Computed properties of Na2MgSiTe4 (I-4)

This crystal was built from Ag2ZnSiTe4 (I-4; itself a constructed crystal) by replacing Ag by Au, then replacing Zn by Mg, then replacing Au by Na.

Method
PBEsol: plane-wave DFT (our DFT code), gave the structure
r2SCAN: meta-GGA DFT (GPAW), relaxed for itself
rMGGAC: meta-GGA DFT (VASP), at the PBEsol geometry

Computing times, on virtual CPUs of a shared AMD EPYC server
Method | k-points | One run
PBEsol (our DFT code) | 6×6×6 | 54 s on 1 CPU
r2SCAN (GPAW) | 6×6×6 | not given
rMGGAC (VASP) | 6×6×6 | not given
One run is the wall time to compute the 8-atom cell from scratch, at fixed geometry with those k-points, plus any analysis of its bands, orbitals and charges, which differs between methods.

The cell's proportions changed by 56% as it relaxed. Spin-orbit coupling is left out of the properties listed below, though the crystal holds Te. rMGGAC is the meta-GGA MGGAC with a revised correlation, which also depends on the kinetic energy density.

Properties
Property | PBEsol | r2SCAN | rMGGAC
Band gap (eV) | 1.46 | 2.05 | 2.24
Formation energy (eV/atom) | −0.556 | −0.739 | n/a
Volume per atom (Å³) | 32.92 | 34.47 | n/a
Mean static permittivity | 13.6 | n/a | n/a
Harmonic-mean electron mass (m_e) | 0.631 | n/a | 0.576
Harmonic-mean hole mass (m_e) | 0.47 | n/a | 0.63

In PBEsol the gap is indirect; the valence edge is mainly Te p; the conduction edge is mainly Te p and Si s. The hybrid HSE06 in our DFT code has no result, as it relaxes the crystal to another structure. The hybrid PBE0+SOC in our DFT code has no result, as it relaxes the crystal to another structure.

Stability
At 0 K, PBEsol finds it unstable against strain, though r2SCAN finds no imaginary vibration at the zone centre.

Structure
Tetragonal, I-4 (No. 82), with a = 7.430 Å, c = 9.540 Å
Si 2c (0, 1/2, 1/4)
Mg 2b (0, 0, 1/2)
Na 2a (0, 0, 0), 2d (1/2, 0, 1/4)
Te 8g (0.191, 0.282, 0.385)